Relaxed point defects in Al2SiS2 (R-3m)

Each is one defect in a periodic cell, named by the atoms that it adds and removes. Nearby atoms may have rearranged, and its site needn't be the most stable one. Unless it was free, the lattice is the bulk crystal's, which may come from another functional.

One Al vacancy (Al27S28Si14, charge -1), relaxed in r2SCAN+rVV10:
69
Lattice="-7.3032 -6.3247 0 1.8258 -9.4871 0 -3.6516 -2.1082 18.795" pbc="T T T"
Al -3.606 -12.56 1.207
Al -5.415 -9.572 1.206
Al -1.925 -9.502 1.205
Al -3.552 -6.304 1.26
Al -0.063 -6.245 1.26
Al -1.859 -3.268 1.256
S 0.131 -8.528 1.645
S -5.626 -5.347 1.643
S 0.012 -1.941 1.629
S -5.479 -11.625 2.308
S -1.801 -11.59 2.31
S -3.672 -8.415 2.304
S -1.829 -5.276 2.474
S -5.476 -13.7 5.517
S -7.296 -10.528 5.531
S -3.646 -10.535 5.537
S 0.009 -10.535 5.519
S -5.475 -7.369 5.516
S -1.813 -7.381 5.531
S -3.658 -4.212 5.531
Al -7.296 -12.642 6.507
Al -3.659 -12.645 6.511
Al -5.473 -9.472 6.509
Al -1.817 -9.487 6.512
Al -7.301 -6.317 6.503
Al -3.649 -6.324 6.502
Al -1.828 -3.155 6.504
Si -7.297 -12.649 8.94
Si -3.651 -12.649 8.941
Si -5.474 -9.486 8.938
Si -1.819 -9.491 8.941
Si -7.298 -6.323 8.934
Si -3.646 -6.33 8.933
Si -1.825 -3.164 8.935
Si -7.303 -14.756 9.83
Si -5.481 -11.589 9.833
Si -1.829 -11.596 9.831
Si -7.309 -8.429 9.822
Si -3.653 -8.434 9.826
Si -5.476 -5.27 9.823
Si -1.829 -5.27 9.826
Al -7.297 -14.766 12.262
Al -5.477 -11.594 12.264
Al -1.827 -11.601 12.262
Al -7.31 -8.43 12.252
Al -3.655 -8.448 12.255
Al -5.467 -5.277 12.253
Al -1.832 -5.279 12.259
S -5.467 -13.707 13.232
S -7.316 -10.536 13.231
S -9.137 -7.384 13.247
S -5.481 -7.385 13.228
S -1.832 -7.395 13.233
S -3.652 -4.219 13.247
S -3.652 -10.55 13.251
S -7.297 -12.635 16.269
S -5.457 -9.494 16.434
S -7.33 -6.327 16.436
S -3.648 -6.289 16.436
S -3.507 -12.571 17.092
S -1.836 -9.639 17.094
S -9.27 -9.382 17.111
Al -7.271 -14.643 17.484
Al -9.064 -11.667 17.481
Al -5.575 -11.606 17.483
Al -7.204 -8.415 17.537
Al -3.713 -8.343 17.536
Al -5.524 -5.355 17.533
Al -1.828 -11.587 18.764

One Si vacancy (Al28S28Si13, charge -2), loosely relaxed in r2SCAN+rVV10:
69
Lattice="-7.3032 -6.3247 0 1.8258 -9.4871 0 -3.6516 -2.1082 18.795" pbc="T T T"
Al -3.647 -12.692 1.282
Al -5.474 -9.517 1.29
Al -1.821 -9.514 1.287
Al -7.298 -6.356 1.298
Al -3.653 -6.355 1.286
Al 0.006 -6.366 1.284
Al -1.82 -3.192 1.276
S -5.476 -11.638 2.291
S -1.824 -11.633 2.287
S -7.303 -8.472 2.299
S -3.653 -8.468 2.3
S 0 -8.473 2.307
S -5.475 -5.31 2.312
S -1.823 -5.308 2.283
S -3.684 -10.453 5.51
S -1.833 -7.317 5.535
S -7.304 -10.419 5.556
S -3.614 -4.105 5.629
S -5.496 -13.712 5.795
S 0.139 -10.358 5.865
S -5.593 -7.202 5.864
Al -7.327 -12.533 6.537
Al -1.857 -9.434 6.536
Al -3.669 -12.54 6.557
Al -5.479 -9.372 6.59
Al -3.634 -6.26 6.58
Al -1.792 -3.034 6.626
Al -7.365 -6.04 7.432
Si -3.69 -12.782 8.94
Si -7.364 -12.693 8.932
Si -1.884 -9.522 8.941
Si -5.508 -9.436 9.015
Si -3.613 -6.244 8.986
Si -1.674 -3.012 9.045
Si -7.116 -14.981 9.428
Si -5.795 -5.659 9.46
Si -1.857 -11.668 9.798
Si -5.506 -11.623 9.79
Si -3.631 -8.401 9.832
Si -7.181 -8.062 9.894
Si -1.776 -5.181 9.875
Al -7.21 -14.918 11.888
Al -5.536 -5.442 11.931
Al -5.491 -11.685 12.205
Al -1.827 -11.695 12.198
Al -7.261 -8.54 12.229
Al -3.64 -8.509 12.23
Al -1.787 -5.348 12.259
S -5.475 -13.855 13.041
S -1.71 -7.525 13.064
S -9.131 -7.444 13.125
S -3.734 -4.366 13.075
S -3.656 -10.637 13.204
S -5.446 -7.422 13.205
S -7.284 -10.64 13.298
S -7.3 -12.603 16.498
S -3.647 -12.601 16.501
S -9.13 -9.442 16.507
S -5.478 -9.439 16.509
S -1.826 -9.441 16.499
S -7.302 -6.276 16.487
S -3.646 -6.281 16.49
Al -7.303 -14.719 17.508
Al -9.131 -11.562 17.514
Al -5.478 -11.557 17.514
Al -1.827 -11.551 17.521
Al -7.309 -8.382 17.514
Al -3.652 -8.391 17.512
Al -5.477 -5.233 17.503

One Si vacancy (Al28S28Si13, charge -1, atomic moments summing to 0.4 μB), loosely relaxed in r2SCAN+rVV10:
69
Lattice="-7.3032 -6.3247 0 1.8258 -9.4871 0 -3.6516 -2.1082 18.795" pbc="T T T"
Al -3.642 -12.662 1.291
Al -5.477 -9.501 1.295
Al -1.823 -9.492 1.294
Al -7.299 -6.331 1.303
Al -3.653 -6.326 1.292
Al 0.002 -6.336 1.291
Al -1.816 -3.17 1.285
S -5.475 -11.615 2.296
S -1.818 -11.605 2.293
S -7.301 -8.443 2.3
S -3.657 -8.438 2.294
S -0.001 -8.441 2.303
S -5.476 -5.278 2.31
S -1.826 -5.279 2.292
S -3.7 -10.481 5.513
S -7.31 -10.446 5.544
S -1.883 -7.321 5.536
S -3.625 -4.105 5.62
S -5.529 -13.727 5.782
S 0.122 -10.361 5.832
S -5.634 -7.193 5.927
Al -7.363 -12.553 6.536
Al -1.874 -9.444 6.521
Al -3.69 -12.574 6.556
Al -5.493 -9.397 6.581
Al -3.652 -6.243 6.604
Al -1.793 -3.042 6.594
Al -7.412 -6.061 7.381
Si -3.724 -12.83 8.948
Si -7.383 -12.695 8.94
Si -1.886 -9.554 8.926
Si -5.474 -9.45 8.995
Si -3.617 -6.223 9.012
Si -1.654 -2.978 9.012
Si -7.103 -14.995 9.406
Si -5.814 -5.709 9.536
Si -1.866 -11.709 9.792
Si -5.513 -11.634 9.803
Si -3.605 -8.397 9.83
Si -7.124 -8.031 9.84
Si -1.766 -5.143 9.888
Al -7.191 -14.913 11.878
Al -5.504 -5.432 11.99
Al -5.476 -11.675 12.216
Al -1.822 -11.689 12.195
Al -7.234 -8.491 12.215
Al -3.617 -8.497 12.229
Al -1.776 -5.313 12.269
S -5.469 -13.849 13.045
S -1.678 -7.501 13.035
S -9.117 -7.436 13.107
S -3.721 -4.347 13.111
S -3.641 -10.622 13.204
S -5.418 -7.423 13.232
S -7.262 -10.586 13.271
S -7.3 -12.633 16.504
S -3.652 -12.63 16.503
S -9.135 -9.467 16.503
S -5.477 -9.465 16.506
S -1.824 -9.471 16.496
S -7.301 -6.308 16.494
S -3.642 -6.311 16.5
Al -7.303 -14.747 17.505
Al -9.128 -11.579 17.511
Al -5.479 -11.576 17.511
Al -1.831 -11.575 17.515
Al -7.309 -8.414 17.508
Al -3.649 -8.42 17.509
Al -5.476 -5.257 17.501

One Si vacancy (Al28S28Si13, charge +1, atomic moments summing to 0.4 μB), relaxed in r2SCAN+rVV10:
69
Lattice="-7.3032 -6.3247 0 1.8258 -9.4871 0 -3.6516 -2.1082 18.795" pbc="T T T"
Al -3.652 -12.655 1.298
Al -5.482 -9.492 1.3
Al -1.829 -9.485 1.302
Al -7.307 -6.325 1.306
Al -3.656 -6.326 1.301
Al 0 -6.327 1.299
Al -1.821 -3.159 1.298
S -5.48 -11.601 2.311
S -1.828 -11.596 2.306
S -7.303 -8.433 2.315
S -3.663 -8.435 2.311
S -0.007 -8.431 2.314
S -5.482 -5.273 2.315
S -1.83 -5.27 2.303
S -7.384 -10.497 5.516
S -3.751 -10.464 5.542
S -1.981 -7.304 5.528
S -5.577 -13.68 5.626
S -0.052 -10.446 5.601
S -3.736 -4.133 5.571
S -5.733 -7.223 5.835
Al -7.428 -12.599 6.484
Al -3.748 -12.572 6.529
Al -5.59 -9.434 6.524
Al -1.92 -9.418 6.485
Al -1.885 -3.095 6.504
Al -3.767 -6.233 6.56
Al -5.751 -15.647 6.857
Si -7.353 -12.821 8.914
Si -5.497 -9.412 8.935
Si -1.639 -9.436 8.904
Si -1.743 -3.142 8.931
Si -3.723 -12.601 8.96
Si -3.79 -6.28 8.977
Si -6.401 -15.274 9.397
Si -1.787 -11.615 9.832
Si -3.548 -8.455 9.814
Si -5.595 -11.593 9.862
Si -7.289 -8.24 9.878
Si -5.693 -5.292 9.889
Si -1.841 -5.323 9.856
Al -7.061 -14.899 11.936
Al -3.569 -8.502 12.231
Al -5.452 -11.637 12.289
Al -1.763 -11.649 12.263
Al -7.212 -8.46 12.309
Al -5.416 -5.313 12.307
Al -1.746 -5.3 12.267
S -1.603 -7.511 12.956
S -5.459 -13.773 13.193
S -3.6 -10.601 13.223
S -9.062 -7.378 13.167
S -7.256 -10.561 13.277
S -5.354 -7.429 13.262
S -3.583 -4.27 13.252
S -7.308 -12.645 16.501
S -3.655 -12.645 16.508
S -9.133 -9.476 16.506
S -5.481 -9.483 16.512
S -1.828 -9.479 16.501
S -7.303 -6.322 16.5
S -3.647 -6.319 16.504
Al -7.305 -14.754 17.51
Al -9.131 -11.587 17.515
Al -5.487 -11.594 17.516
Al -1.833 -11.585 17.518
Al -7.309 -8.425 17.518
Al -3.654 -8.429 17.515
Al -5.481 -5.269 17.513

One S vacancy (Al28S27Si14, charge -2), loosely relaxed in r2SCAN+rVV10:
69
Lattice="-7.3032 -6.3247 0 1.8258 -9.4871 0 -3.6516 -2.1082 18.795" pbc="T T T"
Al -3.649 -12.672 1.306
Al -5.472 -9.51 1.308
Al -1.815 -9.514 1.322
Al -7.295 -6.343 1.317
Al -3.643 -6.344 1.309
Al 0.004 -6.348 1.319
Al -1.811 -3.19 1.315
S -5.474 -11.621 2.31
S -1.822 -11.635 2.315
S -7.292 -8.457 2.314
S -3.648 -8.456 2.304
S 0.007 -8.461 2.322
S -5.466 -5.291 2.315
S -1.827 -5.296 2.329
S 0.038 -10.587 5.537
S -3.691 -10.395 5.472
S -5.303 -13.612 5.6
S -7.385 -10.437 5.601
S -1.683 -7.41 5.556
S -5.351 -7.212 5.601
Al -7.209 -12.557 6.489
Al -3.31 -12.479 6.518
Al -1.776 -9.542 6.469
Al -5.505 -9.366 6.468
Al -7.28 -6.273 6.472
Al -3.368 -6.083 6.515
Al -2.413 -3.428 6.472
Si -7.318 -12.648 8.935
Si -5.494 -9.484 8.907
Si -1.844 -9.533 8.917
Si -7.319 -6.329 8.911
Si -1.923 -3.211 8.885
Si -3.659 -12.637 8.965
Si -3.631 -6.352 8.957
Si -7.381 -8.466 9.733
Si -7.335 -14.768 9.794
Si -5.503 -11.584 9.819
Si -3.666 -8.465 9.82
Si -5.484 -5.284 9.792
Si -1.847 -11.607 9.889
Si -1.839 -5.275 9.865
Al -7.33 -14.795 12.217
Al -5.502 -11.608 12.236
Al -7.346 -8.483 12.172
Al -3.669 -8.49 12.237
Al -5.49 -5.305 12.199
Al -1.857 -11.625 12.289
Al -1.838 -5.305 12.268
S -5.502 -13.736 13.21
S -9.136 -7.407 13.248
S -5.52 -7.425 13.195
S -7.326 -10.555 13.268
S -3.689 -10.582 13.299
S -1.85 -7.424 13.255
S -3.685 -4.265 13.263
S -7.297 -12.618 16.522
S -3.645 -12.624 16.528
S -9.128 -9.455 16.526
S -5.474 -9.461 16.533
S -1.821 -9.457 16.523
S -7.299 -6.293 16.516
S -3.648 -6.299 16.521
Al -7.3 -14.73 17.528
Al -9.129 -11.569 17.53
Al -5.472 -11.576 17.541
Al -1.827 -11.566 17.54
Al -7.301 -8.402 17.532
Al -3.652 -8.409 17.542
Al -5.476 -5.252 17.538

One interstitial Al atom (Al29S28Si14, charge +1), relaxed in r2SCAN+rVV10:
71
Lattice="-7.3032 -6.3247 0 1.8258 -9.4871 0 -3.6516 -2.1082 18.795" pbc="T T T"
Al -3.669 -12.674 0.966
Al -5.483 -9.45 1.164
Al -1.839 -9.439 1.167
Al -7.36 -6.355 1.17
Al -3.611 -6.369 1.166
Al -0.053 -6.381 1.161
Al -1.773 -3.228 1.157
S -5.476 -11.626 2.086
S -1.859 -11.632 2.061
S -5.484 -5.268 2.089
S -0.018 -8.456 2.243
S -7.314 -8.447 2.21
S -3.663 -8.446 2.236
S -1.83 -5.299 2.231
Al -3.636 -12.643 3.882
S -7.301 -10.522 5.569
S 0.013 -10.524 5.568
S -5.468 -7.37 5.572
S -1.819 -7.366 5.582
S -5.449 -13.668 5.705
S -3.643 -10.554 5.697
S -3.667 -4.191 5.701
Al -7.349 -12.6 6.618
Al -5.513 -9.454 6.608
Al -1.777 -9.453 6.609
Al -7.293 -6.356 6.607
Al -3.647 -6.36 6.617
Al -1.784 -3.122 6.613
Al -3.649 -12.632 6.821
Si -7.311 -12.639 9.033
Si -5.486 -9.477 9.028
Si -1.824 -9.485 9.027
Si -7.303 -6.332 9.025
Si -3.651 -6.326 9.035
Si -1.818 -3.156 9.034
Si -3.648 -12.643 9.191
Si -7.304 -14.751 9.894
Si -5.516 -11.568 9.94
Si -1.795 -11.569 9.949
Si -7.309 -8.427 9.929
Si -3.659 -8.435 9.902
Si -5.486 -5.303 9.94
Si -1.839 -5.26 9.912
Al -7.305 -14.761 12.318
Al -3.654 -8.444 12.327
Al -1.837 -5.269 12.335
Al -5.502 -11.59 12.357
Al -1.813 -11.589 12.364
Al -7.305 -8.44 12.354
Al -5.48 -5.291 12.357
S -5.488 -13.709 13.306
S -7.329 -10.545 13.335
S -3.662 -10.547 13.309
S -9.122 -7.365 13.33
S -5.474 -7.397 13.326
S -1.831 -7.384 13.293
S -3.66 -4.219 13.319
S -1.853 -9.505 16.348
S -3.657 -12.658 16.421
S -7.301 -12.623 16.374
S -9.138 -9.475 16.414
S -5.481 -9.485 16.371
S -7.273 -6.338 16.369
S -3.632 -6.329 16.397
Al -7.31 -14.766 17.239
Al -9.127 -11.587 17.392
Al -5.481 -11.578 17.392
Al -1.84 -11.585 17.397
Al -7.296 -8.44 17.387
Al -3.661 -8.445 17.379
Al -5.462 -5.288 17.391

One interstitial Al atom (Al29S28Si14, charge +3), relaxed in r2SCAN+rVV10:
71
Lattice="-7.3032 -6.3247 0 1.8258 -9.4871 0 -3.6516 -2.1082 18.795" pbc="T T T"
Al -3.657 -12.661 0.973
Al -1.885 -9.467 1.33
Al -5.445 -9.443 1.306
Al 0 -6.383 1.333
Al -7.362 -6.326 1.31
Al -3.603 -6.293 1.339
Al -1.796 -3.221 1.309
S -5.346 -11.669 2.312
S -1.965 -11.693 2.313
S -7.304 -8.438 2.319
S -5.492 -5.122 2.323
S -0.036 -8.47 2.367
S -3.668 -8.398 2.374
S -1.786 -5.278 2.381
Al -3.65 -12.648 3.941
S -7.347 -10.539 5.438
S -5.465 -7.416 5.444
S -5.337 -13.609 5.541
S -3.642 -10.7 5.529
S 0.034 -10.515 5.454
S -1.823 -7.381 5.475
S -3.796 -4.141 5.537
Al -7.354 -12.594 6.507
Al -5.542 -9.512 6.477
Al -1.758 -9.476 6.498
Al -7.251 -6.363 6.489
Al -3.674 -6.391 6.5
Al -1.817 -3.107 6.488
Al -3.654 -12.643 6.888
Si -7.288 -12.66 8.933
Si -5.466 -9.502 8.903
Si -1.842 -9.503 8.918
Si -7.298 -6.303 8.91
Si -3.65 -6.301 8.92
Si -1.84 -3.178 8.917
Si -3.648 -12.65 9.236
Si -7.317 -14.772 9.788
Si -7.308 -8.434 9.756
Si -3.662 -8.425 9.781
Si -1.82 -5.276 9.809
Si -5.537 -11.56 9.887
Si -1.768 -11.566 9.889
Si -5.481 -5.339 9.893
Al -7.303 -14.763 12.237
Al -7.299 -8.432 12.233
Al -3.655 -8.44 12.235
Al -5.515 -11.57 12.311
Al -1.791 -11.582 12.317
Al -5.475 -5.311 12.317
Al -1.829 -5.267 12.256
S -5.49 -13.704 13.225
S -3.653 -10.537 13.231
S -1.831 -7.386 13.206
S -7.341 -10.516 13.265
S -9.094 -7.359 13.261
S -5.474 -7.425 13.26
S -3.653 -4.223 13.25
S -7.306 -12.6 16.433
S -1.876 -9.507 16.433
S -7.263 -6.346 16.436
S -3.659 -12.644 16.565
S -9.132 -9.475 16.569
S -5.485 -9.483 16.623
S -3.652 -6.321 16.558
Al -7.31 -14.758 17.234
Al -9.119 -11.607 17.507
Al -5.502 -11.623 17.53
Al -1.827 -11.567 17.513
Al -7.326 -8.397 17.535
Al -3.627 -8.426 17.529
Al -5.502 -5.271 17.51

One interstitial Al atom (Al29S28Si14, charge -1), relaxed in r2SCAN+rVV10:
71
Lattice="-7.3032 -6.3247 0 1.8258 -9.4871 0 -3.6516 -2.1082 18.795" pbc="T T T"
Al 0.172 -6.422 1.23
Al -3.905 -12.767 1.333
Al -5.629 -9.528 1.309
Al -1.86 -9.5 1.293
Al -3.683 -6.341 1.293
Al -1.826 -3.275 1.302
Al -7.351 -6.503 1.551
S -1.951 -11.694 2.122
S -3.738 -8.48 2.233
S -1.841 -5.382 2.288
S -0.082 -8.521 2.403
S -5.498 -5.37 2.408
S -5.531 -11.559 2.453
S -7.409 -8.601 2.546
S -3.646 -10.536 5.542
S -5.476 -7.379 5.549
S -1.827 -7.376 5.548
S -3.651 -4.207 5.538
S -5.476 -13.702 5.556
S -7.307 -10.548 5.564
S -0.004 -10.536 5.55
Al -7.308 -12.652 6.536
Al -3.648 -12.642 6.526
Al -5.479 -9.49 6.524
Al -1.83 -9.481 6.53
Al -7.305 -6.325 6.528
Al -3.652 -6.315 6.521
Al -1.831 -3.158 6.528
Si -7.301 -12.656 8.961
Si -3.648 -12.65 8.954
Si -5.477 -9.49 8.951
Si -1.825 -9.488 8.956
Si -7.302 -6.328 8.954
Si -3.653 -6.325 8.95
Si -1.826 -3.16 8.953
Si -7.307 -14.761 9.846
Si -5.48 -11.595 9.841
Si -1.831 -11.592 9.844
Si -7.308 -8.433 9.842
Si -3.659 -8.431 9.838
Si -5.484 -5.269 9.84
Si -1.832 -5.267 9.832
Al -7.299 -14.763 12.27
Al -5.478 -11.598 12.268
Al -1.828 -11.59 12.272
Al -7.306 -8.436 12.27
Al -3.655 -8.436 12.264
Al -5.48 -5.274 12.268
Al -1.826 -5.263 12.255
S -7.306 -10.545 13.246
S -5.482 -7.383 13.245
S -1.827 -7.368 13.223
S -3.656 -4.212 13.235
S -5.479 -13.705 13.253
S -3.658 -10.54 13.251
S -9.132 -7.379 13.259
S -1.845 -9.032 16.299
S -3.637 -6.1 16.342
S -9.009 -9.496 16.41
S -3.577 -12.503 16.508
S -5.445 -9.33 16.503
S -7.195 -6.218 16.454
S -7.168 -12.48 16.592
Al -7.177 -14.634 17.34
Al -3.7 -8.112 17.446
Al -9.144 -11.535 17.525
Al -5.342 -11.409 17.544
Al -7.336 -8.308 17.513
Al -5.357 -5.11 17.538
Al -3.481 -2.861 17.841
Al -8.992 -16.142 18.444

One interstitial Al atom (Al29S28Si14, charge +2, atomic moments summing to 0.4 μB), relaxed in r2SCAN+rVV10:
71
Lattice="-7.3032 -6.3247 0 1.8258 -9.4871 0 -3.6516 -2.1082 18.795" pbc="T T T"
Al -3.661 -12.664 0.988
Al -5.46 -9.444 1.274
Al -1.866 -9.45 1.289
Al -0.023 -6.378 1.285
Al -7.36 -6.334 1.28
Al -3.608 -6.323 1.294
Al -1.788 -3.22 1.271
S -1.918 -11.664 2.231
S -5.402 -11.647 2.241
S -5.491 -5.183 2.247
S -0.029 -8.461 2.346
S -7.308 -8.44 2.3
S -3.667 -8.414 2.349
S -1.804 -5.284 2.348
Al -3.648 -12.645 3.923
S -7.33 -10.531 5.481
S 0.025 -10.516 5.486
S -5.467 -7.399 5.484
S -1.821 -7.371 5.512
S -5.383 -13.635 5.601
S -3.642 -10.639 5.593
S -3.74 -4.163 5.593
Al -7.346 -12.597 6.538
Al -5.529 -9.49 6.517
Al -1.769 -9.467 6.528
Al -7.268 -6.36 6.522
Al -3.666 -6.373 6.532
Al -1.806 -3.112 6.524
Al -3.649 -12.64 6.859
Si -5.474 -9.491 8.939
Si -1.834 -9.498 8.946
Si -7.303 -6.321 8.942
Si -1.83 -3.171 8.948
Si -7.301 -12.653 8.957
Si -3.651 -6.317 8.95
Si -3.648 -12.649 9.212
Si -7.312 -14.763 9.814
Si -7.309 -8.432 9.815
Si -3.66 -8.431 9.815
Si -1.832 -5.271 9.833
Si -5.532 -11.562 9.89
Si -1.776 -11.566 9.9
Si -5.485 -5.328 9.894
Al -7.302 -14.769 12.251
Al -5.513 -11.582 12.31
Al -1.801 -11.589 12.32
Al -7.303 -8.44 12.266
Al -3.657 -8.449 12.253
Al -5.478 -5.313 12.313
Al -1.833 -5.273 12.269
S -5.488 -13.71 13.238
S -3.66 -10.548 13.246
S -1.832 -7.392 13.22
S -7.339 -10.531 13.279
S -9.106 -7.366 13.276
S -5.474 -7.42 13.273
S -3.658 -4.227 13.257
S -7.3 -12.604 16.428
S -1.864 -9.5 16.413
S -7.266 -6.341 16.428
S -3.651 -12.646 16.525
S -9.133 -9.475 16.527
S -5.48 -9.481 16.524
S -3.645 -6.317 16.509
Al -7.308 -14.756 17.255
Al -9.121 -11.598 17.485
Al -5.487 -11.597 17.495
Al -1.829 -11.567 17.49
Al -7.308 -8.416 17.496
Al -3.643 -8.43 17.486
Al -5.485 -5.274 17.485

One interstitial Si atom (Al28S28Si15, charge +2), relaxed in r2SCAN+rVV10:
71
Lattice="-7.3032 -6.3247 0 1.8258 -9.4871 0 -3.6516 -2.1082 18.795" pbc="T T T"
Al -3.643 -12.656 1.26
Al -5.467 -9.493 1.258
Al -1.817 -9.49 1.253
Al -7.296 -6.33 1.257
Al -3.641 -6.329 1.254
Al 0.011 -6.336 1.255
Al -1.821 -3.168 1.257
S -5.471 -11.603 2.269
S -1.821 -11.597 2.269
S -7.298 -8.44 2.266
S -3.644 -8.437 2.266
S 0.005 -8.441 2.275
S -5.471 -5.279 2.267
S -1.815 -5.278 2.266
S -5.404 -13.682 5.431
S 0.004 -10.609 5.433
S -1.881 -7.342 5.43
S -3.637 -4.213 5.447
S -7.261 -10.559 5.479
S -3.638 -10.508 5.48
S -5.49 -7.385 5.495
Al -7.291 -12.679 6.354
Al -3.61 -12.625 6.418
Al -1.797 -9.47 6.363
Al -7.324 -6.318 6.372
Al -3.681 -6.301 6.424
Al -1.811 -3.205 6.42
Al -5.465 -9.487 6.475
Si -7.302 -14.751 7.872
Si -3.631 -12.608 8.858
Si -5.469 -9.482 8.917
Si -3.698 -6.309 8.864
Si -1.801 -3.205 8.861
Si -7.312 -12.582 8.956
Si -1.875 -9.516 8.967
Si -7.244 -6.361 8.977
Si -5.439 -11.587 9.835
Si -1.781 -11.647 9.822
Si -7.33 -8.477 9.842
Si -3.68 -8.375 9.836
Si -1.901 -5.285 9.839
Si -5.472 -5.19 9.831
Si -7.306 -14.758 10.114
Al -5.481 -11.596 12.278
Al -1.834 -11.614 12.271
Al -7.307 -8.441 12.283
Al -3.657 -8.429 12.279
Al -5.473 -5.267 12.28
Al -1.837 -5.265 12.288
Al -7.306 -14.757 12.593
S -7.308 -10.549 13.232
S -3.651 -10.54 13.217
S -5.49 -7.377 13.225
S -5.443 -13.682 13.304
S -9.142 -7.426 13.293
S -1.869 -7.358 13.307
S -3.66 -4.22 13.257
S -7.302 -12.647 16.466
S -3.644 -12.643 16.46
S -9.123 -9.486 16.46
S -5.473 -9.483 16.455
S -1.821 -9.482 16.465
S -7.298 -6.32 16.463
S -3.65 -6.319 16.458
Al -7.3 -14.756 17.48
Al -9.133 -11.592 17.475
Al -5.473 -11.591 17.47
Al -1.82 -11.594 17.474
Al -7.3 -8.432 17.472
Al -3.653 -8.427 17.472
Al -5.474 -5.264 17.474

One interstitial Si atom (Al28S28Si15, charge -2), relaxed in r2SCAN+rVV10:
71
Lattice="-7.3032 -6.3247 0 1.8258 -9.4871 0 -3.6516 -2.1082 18.795" pbc="T T T"
Al 0.289 -6.606 1.145
Al -3.774 -12.712 1.235
Al -5.546 -9.637 1.244
Al -1.892 -9.658 1.258
Al -3.712 -6.401 1.311
Al -1.814 -3.343 1.348
Al -7.355 -6.632 1.529
S -3.718 -8.567 2.236
S -1.823 -5.476 2.247
S -1.852 -11.764 2.308
S -5.49 -11.679 2.394
S -0.079 -8.622 2.352
S -5.534 -5.414 2.395
S -7.332 -8.728 2.534
S -5.457 -13.702 5.54
S -1.802 -7.382 5.548
S -3.633 -4.215 5.544
S -7.286 -10.551 5.571
S -3.628 -10.536 5.554
S 0.017 -10.535 5.55
S -5.449 -7.386 5.552
Al -7.283 -12.658 6.532
Al -3.635 -12.65 6.527
Al -5.46 -9.491 6.536
Al -1.808 -9.48 6.537
Al -7.28 -6.32 6.518
Al -3.632 -6.323 6.528
Al -1.813 -3.159 6.52
Si -7.305 -6.31 8.945
Si -1.831 -3.149 8.948
Si -7.303 -12.646 8.96
Si -3.655 -12.64 8.956
Si -5.481 -9.478 8.963
Si -1.827 -9.471 8.965
Si -3.657 -6.313 8.956
Si -1.837 -11.58 9.847
Si -7.318 -8.412 9.839
Si -5.491 -5.257 9.847
Si -1.834 -5.254 9.837
Si -7.308 -14.746 9.857
Si -5.488 -11.584 9.852
Si -3.664 -8.416 9.852
Al -7.328 -14.734 12.283
Al -5.511 -11.576 12.28
Al -1.859 -11.568 12.275
Al -7.342 -8.399 12.266
Al -3.689 -8.409 12.282
Al -5.513 -5.255 12.276
Al -1.854 -5.24 12.261
S -7.337 -10.509 13.24
S -1.864 -7.346 13.244
S -3.689 -4.191 13.237
S -5.504 -13.683 13.262
S -3.688 -10.514 13.263
S -9.169 -7.355 13.265
S -5.519 -7.358 13.26
S -7.173 -12.337 16.291
S -9.078 -9.483 16.33
S -9.086 -15.274 16.441
S -3.695 -6.092 16.386
S -3.604 -12.496 16.529
S -7.298 -6.128 16.531
S -5.509 -9.267 16.576
Al -9.097 -11.533 17.438
Al -7.187 -14.31 17.487
Al -5.43 -11.404 17.499
Al -3.69 -8.138 17.468
Al -7.523 -8.228 17.555
Al -5.442 -5.105 17.566
Al -3.484 -2.752 17.808
Si -8.683 -16.258 18.429

One interstitial Si atom (Al28S28Si15, charge -4), relaxed in r2SCAN+rVV10:
71
Lattice="-7.3032 -6.3247 0 1.8258 -9.4871 0 -3.6516 -2.1082 18.795" pbc="T T T"
Al -7.444 -6.699 1.125
Al -3.57 -6.746 1.074
Al -5.571 -9.709 1.212
Al -1.694 -9.69 1.156
Al -0.144 -6.568 1.168
Al -1.711 -3.44 1.169
Al -3.673 -12.982 1.461
S -5.485 -5.825 1.912
S -1.697 -11.805 2.116
S -5.649 -11.795 2.21
S -3.615 -8.788 2.153
S -1.939 -5.543 2.215
S -7.323 -8.69 2.323
S 0.041 -8.641 2.274
Si -3.771 -12.777 3.932
S -1.823 -7.147 5.507
S -5.589 -13.576 5.614
S -0.021 -10.411 5.554
S -7.159 -10.337 5.614
S -5.505 -7.098 5.623
S -3.47 -4.072 5.627
S -3.579 -10.007 5.821
Al -3.611 -12.302 6.305
Al -7.368 -12.466 6.603
Al -7.417 -6.153 6.61
Al -3.604 -6.142 6.569
Al -1.684 -2.996 6.601
Al -5.482 -9.14 6.697
Al -1.644 -9.139 6.669
Si -3.652 -12.501 8.801
Si -7.341 -12.526 9.008
Si -7.339 -6.204 9.023
Si -3.637 -6.196 8.995
Si -1.794 -3.033 9.024
Si -5.502 -9.321 9.095
Si -1.771 -9.33 9.074
Si -5.467 -11.497 9.821
Si -1.856 -11.493 9.827
Si -5.491 -5.103 9.8
Si -3.636 -8.292 9.923
Si -1.841 -5.136 9.927
Si -7.286 -14.597 9.987
Si -7.333 -8.28 9.988
Al -1.842 -11.612 12.245
Al -5.507 -5.257 12.24
Al -5.501 -11.63 12.253
Al -3.652 -8.408 12.325
Al -1.85 -5.27 12.328
Al -7.319 -14.736 12.383
Al -7.355 -8.428 12.378
S -3.68 -10.554 13.244
S -5.469 -13.702 13.331
S -7.305 -10.566 13.305
S -9.193 -7.391 13.341
S -5.503 -7.355 13.297
S -3.702 -4.221 13.292
S -1.852 -7.375 13.373
S -3.663 -12.747 16.285
S -5.444 -9.568 16.259
S -3.634 -6.403 16.334
S -9.139 -9.563 16.414
S -1.81 -9.542 16.498
S -7.32 -6.372 16.546
S -7.293 -12.737 16.588
Al -1.903 -11.723 17.398
Al -5.39 -11.626 17.412
Al -7.24 -8.571 17.363
Al -3.7 -8.507 17.42
Al -5.401 -5.328 17.425
Al -9.192 -11.673 17.463
Al -7.331 -14.856 17.66
